Relaxed structures from a DFT study of an ordered monolayer of the phosphonic acid C11H25O3P (R-PO(OH)2 → RPO3H* + H*, R = undecyl, H* on a surface anion) on bare Cu2O(111)

They can include metastable forms, forms that only their symmetry keeps from distorting, and reference structures, such as a clean host or a free molecule. Many lattices were held, and may come from another functional. Learned potentials proposed many of the starting structures, and made any amorphous part.

A slab (33 C, 32 Cu, 75 H, 25 O and 3 P atoms), relaxed in rev-vdW-DF2 with the first 24 atoms held:
168
Lattice="0 10.3618 0 -5.9824 0 0 0 0 42" pbc="T T F"
O -2.482 1.739 1
O -5.474 6.92 1
Cu -1.04 2.603 1.627
Cu -4.031 7.784 1.627
Cu -2.604 0.077 1.687
Cu -3.858 2.662 1.716
Cu -5.595 5.258 1.687
Cu -0.867 7.843 1.716
O -5.477 3.472 2.111
O -2.486 8.653 2.111
Cu -2.011 4.684 2.224
Cu -5.002 9.865 2.224
O -0.15 0.395 3.472
O -3.141 5.576 3.472
Cu -5.933 3.676 3.914
Cu -2.941 8.857 3.914
Cu -4.649 1.229 4.211
Cu -1.657 1.218 4.158
Cu -4.649 6.399 4.158
Cu -1.658 6.41 4.211
Cu -3.211 3.872 4.253
Cu -0.219 9.053 4.253
O -3.14 2.11 4.836
O -0.149 7.291 4.836
O -0.232 3.854 5.782
O -3.238 8.994 5.78
Cu -0.251 2.137 6.527
Cu -4.703 9.892 6.542
Cu -1.749 9.87 6.509
Cu -4.72 4.689 6.558
Cu -1.724 4.678 6.559
Cu -3.199 7.277 6.553
Cu -3.283 2.156 6.67
Cu -0.128 7.179 6.665
O -0.252 0.394 7.204
O -3.216 5.541 7.295
O -3.423 2.231 8.505
O -0.101 7.141 8.505
Cu -1.644 8.118 8.761
Cu -4.569 8.106 8.897
Cu -3.306 0.444 8.978
Cu -0.455 0.581 9.044
Cu -1.866 3.059 9.044
Cu -4.95 2.99 9.186
Cu -0.276 5.454 9.202
Cu -3.105 5.736 9.154
O -3.081 9.03 9.53
O -0.433 3.79 10.017
H -2.964 8.901 10.537
O -0.642 0.745 10.898
H -0.647 3.664 11.022
O -3.131 5.837 11.027
O -4.128 0.37 11.375
O -5.766 8.819 11.598
H -3.577 4.412 11.654
H -0.762 8.546 11.692
P -5.572 0.037 11.769
O -2.371 8.201 11.856
H -3.329 0.961 12.19
O -3.773 3.552 12.159
P -2.731 6.771 12.215
O -1.215 3.591 12.443
H -1.281 5.159 12.741
H -4.976 7.128 12.788
O -1.452 6.15 12.926
O -2.672 1.474 12.966
P -2.523 2.999 12.976
H -4.409 5.546 13.305
C -4.153 6.621 13.316
C -5.769 0.417 13.527
H -0.045 1.489 13.583
H -1.764 9.934 13.84
H -4.754 0.313 13.952
H -0.437 8.871 14.323
C -0.776 9.921 14.323
C -2.62 3.517 14.707
H -2.651 4.62 14.728
C -4.081 7.099 14.77
H -4.082 8.203 14.812
H -0.231 6.82 15.013
H -4.734 3.185 15.065
H -1.644 3.237 15.148
H -3.139 6.771 15.25
H -3.7 1.807 15.466
C -3.762 2.909 15.519
H -5.25 5.423 15.459
C -5.285 6.528 15.536
C -0.899 0.062 15.763
H -1.086 1.153 15.755
H -2.981 9.935 16.047
H -5.915 10.289 16.289
H -1.874 8.639 16.509
C -2.013 9.737 16.55
C -3.73 3.348 16.983
H -3.813 4.45 17.048
C -5.388 6.917 17.008
H -5.487 8.016 17.101
H -1.526 6.493 17.165
H -5.818 2.931 17.353
H -2.742 3.095 17.419
H -4.452 6.652 17.538
H -0.484 5.136 17.601
H -4.735 1.593 17.739
C -0.59 6.234 17.701
C -4.835 2.694 17.807
C -2.101 10.181 18.009
H -2.216 0.92 18.057
H -4.206 9.758 18.268
H -1.141 9.958 18.519
H -3.144 8.413 18.684
C -3.247 9.512 18.766
C -0.736 6.597 19.178
C -4.849 3.106 19.278
H -0.855 7.693 19.279
H -4.956 4.205 19.357
H -2.85 6.147 19.359
H -0.959 2.657 19.58
H -3.871 2.864 19.739
H -5.777 6.35 19.71
H -1.787 4.797 19.771
C -1.902 5.894 19.876
H -5.855 1.323 19.968
C -5.969 2.42 20.058
C -3.332 9.898 20.241
H -3.439 0.635 20.335
H -5.442 9.477 20.488
H -2.375 9.646 20.741
H -4.386 8.11 20.849
C -4.482 9.207 20.972
C -2.016 6.257 21.357
C -0.048 2.8 21.535
H -2.127 7.354 21.456
H -0.169 3.896 21.634
H -4.126 5.82 21.589
H -2.144 2.341 21.791
H -1.064 6.007 21.865
H -5.062 2.559 22.018
H -3.062 4.465 21.982
C -3.168 5.563 22.084
H -1.062 0.995 22.153
C -1.179 2.089 22.276
C -4.554 9.541 22.461
H -4.65 0.274 22.592
H -0.681 9.155 22.737
H -3.595 9.265 22.942
H -5.633 7.75 23.004
C -5.702 8.839 23.185
C -3.25 5.93 23.567
H -3.344 7.027 23.664
C -1.261 2.425 23.763
H -5.378 5.522 23.84
H -1.38 3.519 23.89
H -3.359 1.957 23.975
H -2.295 5.665 24.059
H -4.323 4.147 24.228
H -0.301 2.168 24.253
C -4.409 5.244 24.29
H -2.28 0.613 24.352
C -2.405 1.704 24.477
C -5.719 9.11 24.689
H -5.8 10.19 24.897
H -0.583 8.607 25.184
H -4.791 8.75 25.164
H -4.446 5.52 25.356
C -2.498 2.046 25.963
H -2.649 3.128 26.112
H -3.334 1.519 26.449
H -1.572 1.765 26.491

A slab (33 C, 32 Cu, 75 H, 25 O and 3 P atoms), relaxed in rev-vdW-DF2 with the first 24 atoms held:
168
Lattice="0 10.3618 0 -5.9824 0 0 0 0 42" pbc="T T F"
O -2.482 1.739 1
O -5.474 6.92 1
Cu -1.04 2.603 1.627
Cu -4.031 7.784 1.627
Cu -2.604 0.077 1.687
Cu -3.858 2.662 1.716
Cu -5.595 5.258 1.687
Cu -0.867 7.843 1.716
O -5.477 3.472 2.111
O -2.486 8.653 2.111
Cu -2.011 4.684 2.224
Cu -5.002 9.865 2.224
O -0.15 0.395 3.472
O -3.141 5.576 3.472
Cu -5.933 3.676 3.914
Cu -2.941 8.857 3.914
Cu -4.649 1.229 4.211
Cu -1.657 1.218 4.158
Cu -4.649 6.399 4.158
Cu -1.658 6.41 4.211
Cu -3.211 3.872 4.253
Cu -0.219 9.053 4.253
O -3.14 2.11 4.836
O -0.149 7.291 4.836
O -0.233 3.876 5.784
O -3.221 8.95 5.793
Cu -0.221 2.153 6.52
Cu -1.742 9.85 6.527
Cu -4.694 9.861 6.516
Cu -4.72 4.683 6.606
Cu -1.723 4.688 6.604
Cu -3.213 7.25 6.62
Cu -3.187 2.113 6.668
Cu -0.173 7.251 6.66
O -0.228 0.398 7.175
O -3.219 5.521 7.387
O -3.274 2.105 8.5
O -0.199 7.249 8.489
Cu -0.271 5.451 8.899
Cu -1.753 8.156 8.856
Cu -3.18 0.346 9.036
Cu -0.111 0.361 9.026
Cu -4.631 8.124 8.964
Cu -4.805 2.972 9.088
Cu -1.795 2.982 9.129
Cu -3.477 5.557 9.258
O -3.17 8.985 9.746
O -0.318 3.827 9.84
H -0.182 4.128 10.843
H -3.012 8.821 10.765
O -5.947 0.139 10.877
O -3.757 5.841 11.083
H -0.122 9.091 11.344
O -4.205 1.917 11.413
O -0.224 8.134 11.717
P -5.229 0.965 11.998
O -5.835 4.747 12.111
H -3.721 3.061 12.228
O -2.699 8.639 12.185
P -4.347 5.167 12.326
H -0.876 2.629 12.461
H -0.821 5.732 12.472
P -1.437 7.953 12.702
H -3.833 9.691 12.691
O -3.497 3.915 12.77
H -1.414 1.013 12.933
O -1.536 6.414 12.866
C -0.559 1.712 12.987
O -4.581 10.295 13.014
H -4.664 7.22 13.495
C -4.301 6.222 13.793
H -3.239 6.321 14.041
H -0.239 9.287 14.311
C -0.215 2.034 14.447
C -1.109 8.612 14.364
H -5.289 2.663 14.49
H -2.481 10.287 14.519
H -1.524 3.742 14.69
H -0.143 5.609 14.822
H -3.236 8.726 14.798
H -2.318 2.197 14.949
H -5.951 1.1 14.985
C -5.043 5.689 15.025
H -0.812 7.746 14.976
C -2.32 9.307 14.997
C -1.376 2.747 15.148
H -4.692 4.668 15.26
H -4.878 7.66 15.914
C -4.807 6.605 16.237
C -2.195 9.492 16.505
H -3.418 0.911 16.624
H -3.769 6.477 16.604
C -1.186 2.881 16.659
H -4.324 9.764 16.753
H -1.253 10.021 16.752
H -0.227 3.393 16.87
H -2.374 4.667 16.931
H -0.845 6.399 16.96
H -2.13 8.5 16.993
H -1.092 1.874 17.112
H -3.294 3.166 17.065
C -3.386 10.262 17.073
C -2.328 3.638 17.339
C -5.8 6.379 17.377
H -5.667 5.366 17.797
H -5.778 8.43 18.056
C -5.709 7.417 18.496
C -3.37 0.012 18.593
H -4.554 1.819 18.713
H -5.497 0.331 18.82
H -2.422 0.486 18.918
C -2.212 3.698 18.863
H -1.809 7.27 19.041
H -4.714 7.362 18.981
H -3.368 9.358 19.036
H -1.242 4.155 19.14
H -3.361 5.51 19.131
C -4.551 0.803 19.151
H -4.317 4.027 19.242
H -2.183 2.669 19.27
C -3.346 4.477 19.53
C -0.823 7.251 19.547
H -0.74 6.249 20.01
H -0.878 9.318 20.18
C -0.807 8.315 20.642
C -4.537 0.9 20.674
H -5.722 2.705 20.808
H -0.679 1.216 20.929
H -3.586 1.367 21
C -3.246 4.525 21.054
H -2.909 8.165 21.115
H -4.535 10.242 21.104
C -5.711 1.689 21.247
H -5.816 8.288 21.171
H -2.276 4.976 21.341
H -4.399 6.337 21.323
H -5.351 4.852 21.439
H -3.226 3.494 21.453
C -4.38 5.304 21.721
C -1.94 8.143 21.653
H -1.869 7.138 22.11
H -2.023 10.205 22.303
C -5.679 1.791 22.771
C -1.959 9.198 22.758
H -0.892 3.586 22.881
H -1.814 2.096 23.069
H -4.725 2.258 23.083
H -5.674 0.775 23.209
C -4.273 5.357 23.246
H -4.069 9.047 23.183
H -1 9.171 23.31
C -0.864 2.587 23.353
H -3.31 5.825 23.524
H -5.478 7.154 23.522
H -4.232 4.327 23.646
H -0.411 5.638 23.686
C -3.114 9.014 23.742
C -5.425 6.12 23.9
H -3.054 8.003 24.184
H -3.226 0.714 24.453
C -0.793 2.734 24.872
C -3.138 10.056 24.859
H -5.313 6.17 24.995
H -5.861 3.269 25.175
H -1.656 3.294 25.268
H -0.779 1.748 25.364
H -3.986 9.895 25.544
H -2.213 10.013 25.457

A slab (33 C, 32 Cu, 75 H, 25 O and 3 P atoms), relaxed in rev-vdW-DF2 with the first 24 atoms held:
168
Lattice="0 10.3618 0 -5.9824 0 0 0 0 42" pbc="T T F"
O -2.482 1.739 1
O -5.474 6.92 1
Cu -1.04 2.603 1.627
Cu -4.031 7.784 1.627
Cu -2.604 0.077 1.687
Cu -3.858 2.662 1.716
Cu -5.595 5.258 1.687
Cu -0.867 7.843 1.716
O -5.477 3.472 2.111
O -2.486 8.653 2.111
Cu -2.011 4.684 2.224
Cu -5.002 9.865 2.224
O -0.15 0.395 3.472
O -3.141 5.576 3.472
Cu -5.933 3.676 3.914
Cu -2.941 8.857 3.914
Cu -4.649 1.229 4.211
Cu -1.657 1.218 4.158
Cu -4.649 6.399 4.158
Cu -1.658 6.41 4.211
Cu -3.211 3.872 4.253
Cu -0.219 9.053 4.253
O -3.14 2.11 4.836
O -0.149 7.291 4.836
O -0.216 3.741 5.798
O -3.22 9.07 5.789
Cu -4.719 4.642 6.523
Cu -1.682 4.659 6.537
Cu -3.226 7.337 6.513
Cu -4.716 9.874 6.617
Cu -1.733 9.874 6.645
Cu -3.128 2.051 6.663
Cu -0.199 2.054 6.651
Cu -0.291 7.295 6.652
O -3.211 5.569 7.152
O -0.225 0.335 7.439
O -3.082 2.035 8.49
O -0.403 7.261 8.473
Cu -0.238 5.47 8.852
Cu -4.82 8.122 8.886
Cu -3.202 0.259 8.973
Cu -1.552 2.927 9.013
Cu -4.575 2.972 9.047
Cu -3.36 5.619 9.005
Cu -1.894 8.06 9.18
Cu -5.939 0.605 9.293
O -0.09 3.843 9.772
O -3.411 8.945 9.788
H -0.234 4.018 10.737
H -3.719 8.963 10.761
O -3.565 5.627 10.864
O -5.632 0.979 11.138
O -2.785 3.202 11.225
H -2.997 1.932 11.644
O -1.181 7.563 11.55
H -1.183 6.091 11.731
P -2.831 4.625 11.765
O -3.156 0.897 11.884
O -1.3 5.066 11.948
O -4.499 9.226 12.123
P -4.655 0.391 12.157
H -2 10.302 12.444
P -1.464 8.153 12.917
H -3.617 8.346 12.95
O -1.346 9.719 12.963
H -4.708 4.381 13.124
C -3.668 4.676 13.364
O -2.905 7.788 13.466
H -3.704 5.73 13.68
H -5.315 7.68 13.682
C -5.024 0.978 13.839
H -4.98 2.081 13.816
H -0.465 6.383 14.021
H -0.071 0.69 14.09
H -2.793 2.805 14.063
C -0.323 7.474 14.109
H -2.992 0.693 14.539
C -3.097 3.783 14.476
H -1.035 4.452 14.655
H -4.017 9.646 14.726
C -4.012 0.383 14.828
H -3.921 3.572 15.183
C -1.937 4.362 15.29
H -2.197 5.383 15.629
C -0.37 7.892 15.578
H -0.336 8.992 15.673
H -4.227 7.627 15.833
H -1.321 7.566 16.039
H -5.171 6.166 16.098
H -1.356 2.465 16.151
C -4.202 0.708 16.311
C -5.16 7.255 16.298
H -4.227 1.801 16.476
C -1.636 3.478 16.502
H -5.173 0.316 16.672
H -2.095 0.453 16.679
H -5.568 4.061 16.906
H -3.044 9.352 16.909
C -3.049 0.08 17.101
H -2.571 3.348 17.084
C -0.552 3.996 17.445
H -0.801 5.027 17.762
C -5.094 7.474 17.806
H -2.951 7.215 17.932
H -5.086 8.556 18.034
H -3.873 5.726 18.159
H -0.025 7.071 18.286
H -0.187 2.072 18.356
C -3.861 6.804 18.414
C -3.035 0.316 18.609
C -0.388 3.111 18.681
H -0.898 0.049 18.786
H -3.026 1.403 18.823
H -1.828 8.932 19.015
H -4.298 3.569 19.098
H -3.963 10.282 19.066
H -1.351 3.077 19.229
C -1.818 10.012 19.257
C -5.267 3.556 19.637
C -3.743 6.964 19.928
H -5.455 4.598 19.959
H -1.602 6.66 20.029
H -3.714 8.039 20.187
H -2.553 5.186 20.252
H -4.657 6.567 20.412
H -5.023 1.609 20.535
C -2.518 6.262 20.512
C -1.716 10.184 20.771
C -5.149 2.656 20.866
H -5.562 9.877 20.871
H -1.683 0.9 21.021
H -0.526 8.408 21.096
H -3.046 3.002 21.239
H -2.633 9.788 21.25
H -0.12 2.685 21.43
C -0.492 9.482 21.359
C -4 3.023 21.805
C -2.4 6.419 22.027
H -0.265 6.087 22.15
H -4.127 4.064 22.156
H -2.358 7.495 22.282
H -1.237 4.628 22.38
H -3.323 6.037 22.505
H -3.799 1.048 22.639
C -1.19 5.707 22.628
H -4.199 9.293 22.886
C -0.35 9.631 22.873
C -3.891 2.086 23.007
H -0.307 0.343 23.134
H -5.154 7.846 23.191
H -1.763 2.377 23.38
C -5.093 8.925 23.425
H -1.255 9.236 23.375
H -4.836 2.123 23.581
C -2.719 2.406 23.931
C -1.083 5.877 24.144
H -4.91 5.581 24.309
H -2.821 3.412 24.369
H -1.054 6.955 24.386
H -5.865 4.097 24.534
H -2.003 5.488 24.618
C -5.843 5.18 24.74
H -2.646 1.684 24.76
C -4.898 9.122 24.927
H -4.789 10.191 25.174
H -4 8.598 25.292
H -5.762 8.739 25.494
H -5.789 5.313 25.832

A slab (11 C, 16 Cu, 25 H, 11 O and 1 P atoms), relaxed in rev-vdW-DF2 with the first 12 atoms held:
64
Lattice="2.9912 -5.1809 0 2.9912 5.1809 0 0 0 42" pbc="T T F"
O 3.5 1.739 1
Cu 1.951 -2.578 1.627
Cu 3.378 0.077 1.687
Cu 2.124 2.662 1.716
O 3.496 -1.709 2.111
Cu 0.98 -0.497 2.224
O 2.842 -4.786 3.472
Cu 3.041 -1.505 3.914
Cu 1.334 1.229 4.211
Cu 4.325 1.218 4.158
Cu 2.772 3.872 4.253
O 2.842 2.11 4.836
O 2.767 -1.35 5.784
Cu 1.287 -0.49 6.544
Cu 4.258 -0.498 6.545
Cu 2.775 -3.063 6.557
Cu 2.793 2.082 6.671
O 5.764 0.373 7.254
O 2.734 2.106 8.51
Cu 4.177 -2.157 8.92
Cu 1.276 -2.167 8.977
Cu 2.734 0.362 9.102
Cu 5.681 0.479 9.114
O 2.736 -1.354 9.806
H 2.817 -1.699 10.835
O 5.447 0.529 10.952
P 3.008 -3.834 12.128
O 2.885 -2.317 12.064
H 1.819 0.077 12.192
O 1.604 1.032 12.277
H 2.257 3.807 13.057
H 4.116 0.879 13.472
C 5.201 0.726 13.618
C 5.512 -0.746 13.927
H 0.617 -0.868 14.096
H 2.52 -3.8 14.452
H 1.999 1.836 14.698
H 3.668 -1.203 14.954
C 4.755 -1.246 15.159
C 2.154 2.511 15.559
H 3.241 2.479 15.775
H 4.936 -0.561 16.011
H 1.549 -0.114 16.269
H 3.288 -3.127 16.578
C 1.386 1.986 16.772
C 1.746 0.545 17.138
H 2.836 0.477 17.324
H 1.574 2.645 17.642
H 1.212 -2.079 17.874
H 5.883 0.062 18.162
C 0.99 0.017 18.357
C 1.378 -1.411 18.742
H 2.466 -1.451 18.948
H 1.168 0.69 19.218
H 3.773 1.141 19.399
H 2.518 3.293 19.762
C 3.608 3.223 19.951
C 3.971 1.775 20.284
H 2.069 -3.474 20.465
H 0.815 -1.316 20.831
H 2.126 1.273 21.337
C 3.217 1.222 21.493
H 3.478 0.17 21.688
H 3.447 1.8 22.403

A slab (11 C, 16 Cu, 25 H, 11 O and 1 P atoms), relaxed in rev-vdW-DF2 with the first 12 atoms held:
64
Lattice="2.9912 -5.1809 0 2.9912 5.1809 0 0 0 42" pbc="T T F"
O 3.5 1.739 1
Cu 1.951 -2.578 1.627
Cu 3.378 0.077 1.687
Cu 2.124 2.662 1.716
O 3.496 -1.709 2.111
Cu 0.98 -0.497 2.224
O 2.842 -4.786 3.472
Cu 3.041 -1.505 3.914
Cu 1.334 1.229 4.211
Cu 4.325 1.218 4.158
Cu 2.772 3.872 4.253
O 2.842 2.11 4.836
O 2.76 -1.36 5.784
Cu 2.771 -3.068 6.548
Cu 1.284 -0.492 6.537
Cu 4.247 -0.503 6.543
Cu 2.807 2.098 6.671
O 5.757 0.371 7.233
O 2.749 2.076 8.507
Cu 2.736 0.29 8.945
Cu 4.214 -2.229 9.017
Cu 5.69 0.335 9.089
Cu 4.227 2.893 9.259
O 2.772 -1.364 9.828
H 2.892 -1.229 10.806
O 5.693 0.244 10.936
O 4.204 2.266 11.706
P 4.769 0.9 11.971
O 3.512 -0.166 12.173
H 2.692 0.326 12.395
H 1.45 1.844 12.789
C 2.683 -4.417 13.53
H 3.088 4.917 13.554
C 3.802 -3.381 13.695
H 3.363 -2.37 13.771
H 4.953 0.849 14.36
H 3.377 2.691 14.362
H 2.153 0.512 14.808
C 1.661 1.498 14.932
C 2.718 2.557 15.242
H 2.218 3.533 15.4
H 0.992 1.385 15.808
H 2.311 -1.816 15.923
H 4.025 1.22 16.339
C 3.553 2.213 16.476
C 1.641 -1.935 16.799
H 1.167 -0.946 16.951
H 2.882 2.101 17.351
H 4.183 -1.076 17.518
H 2.973 -3.269 17.864
C 2.472 -2.295 18.031
C 3.519 -1.241 18.389
H 3.014 -0.272 18.571
H 1.796 -2.449 18.894
H 3.097 4.751 19.029
H 1.862 2.595 19.441
C 4.369 -1.603 19.608
C 5.443 -0.558 19.918
H 4.958 0.422 20.082
H 3.714 -1.732 20.491
H 3.811 3.295 20.993
C 3.311 4.268 21.131
H 1.103 -0.157 21.306
H 2.7 4.199 22.045

A slab (11 C, 16 Cu, 25 H, 11 O and 1 P atoms), relaxed in rev-vdW-DF2 with the first 12 atoms held:
64
Lattice="2.9912 -5.1809 0 2.9912 5.1809 0 0 0 42" pbc="T T F"
O 3.5 1.739 1
Cu 1.951 -2.578 1.627
Cu 3.378 0.077 1.687
Cu 2.124 2.662 1.716
O 3.496 -1.709 2.111
Cu 0.98 -0.497 2.224
O 2.842 -4.786 3.472
Cu 3.041 -1.505 3.914
Cu 1.334 1.229 4.211
Cu 4.325 1.218 4.158
Cu 2.772 3.872 4.253
O 2.842 2.11 4.836
O 2.767 -1.349 5.773
Cu 2.775 -3.053 6.537
Cu 1.294 -0.488 6.531
Cu 4.251 -0.497 6.527
Cu 2.815 2.09 6.686
O 5.759 0.381 7.194
O 2.816 2.076 8.534
Cu 2.763 0.239 8.94
Cu 2.866 -4.865 9.038
Cu 1.39 -2.159 8.963
Cu 4.262 -2.2 9.05
O 2.826 -1.382 9.913
O 3.004 -4.972 10.888
H 2.477 -2.217 11.208
H 3.376 -0.187 11.23
O 3.638 0.51 11.905
P 5.189 0.861 11.995
O 2.308 -2.757 12.08
H 2.801 3.361 12.907
H 0.904 0.428 13.546
C 5.795 0.253 13.566
C 2.493 3.947 13.792
H 4.392 -1.37 13.898
H 5.376 0.879 14.373
H 3.016 1.317 14.505
H 1.317 -1.712 14.856
C 3.216 3.41 15.028
C 2.832 1.973 15.379
H 1.741 1.922 15.569
H 3.005 4.065 15.896
H 3.44 -0.664 16.081
H 4.673 1.515 16.429
C 3.58 1.435 16.599
C 3.227 -0.01 16.95
H 2.136 -0.088 17.124
H 3.37 2.085 17.471
H 3.778 -2.632 17.695
H 5.067 -0.478 17.992
C 3.975 -0.532 18.177
C 3.597 -1.962 18.559
H 2.507 -2.013 18.756
H 3.783 0.14 19.034
H 1.222 0.601 19.227
H 2.453 2.768 19.597
C 4.353 -2.496 19.776
C 1.014 1.234 20.11
H 2.917 -4.027 20.289
H 4.14 -1.854 20.653
H 2.864 0.754 21.167
C 1.773 0.693 21.321
H 1.522 -0.361 21.52
H 1.536 1.271 22.229

A slab (16 Cu and 8 O atoms), relaxed in rev-vdW-DF2 with the first 12 atoms held:
24
Lattice="2.9912 -5.1809 0 2.9912 5.1809 0 0 0 42" pbc="T T F"
O 3.5 1.739 1
Cu 1.951 -2.578 1.627
Cu 3.378 0.077 1.687
Cu 2.124 2.662 1.716
O 3.496 -1.709 2.111
Cu 0.98 -0.497 2.224
O 2.842 -4.786 3.472
Cu 3.041 -1.505 3.914
Cu 1.334 1.229 4.211
Cu 4.325 1.218 4.158
Cu 2.772 3.872 4.253
O 2.842 2.11 4.836
O 2.686 -1.301 5.745
Cu 2.737 -3.063 6.375
Cu 4.199 -0.434 6.417
Cu 1.203 -0.432 6.483
Cu 2.558 2.244 6.692
O 5.681 0.414 7.181
Cu 4.588 1.267 8.498
O 2.067 2.517 8.502
Cu 3.454 -1.838 8.985
Cu 2.168 0.736 9.026
Cu 3.606 3.386 9.073
O 2.064 -0.933 9.741
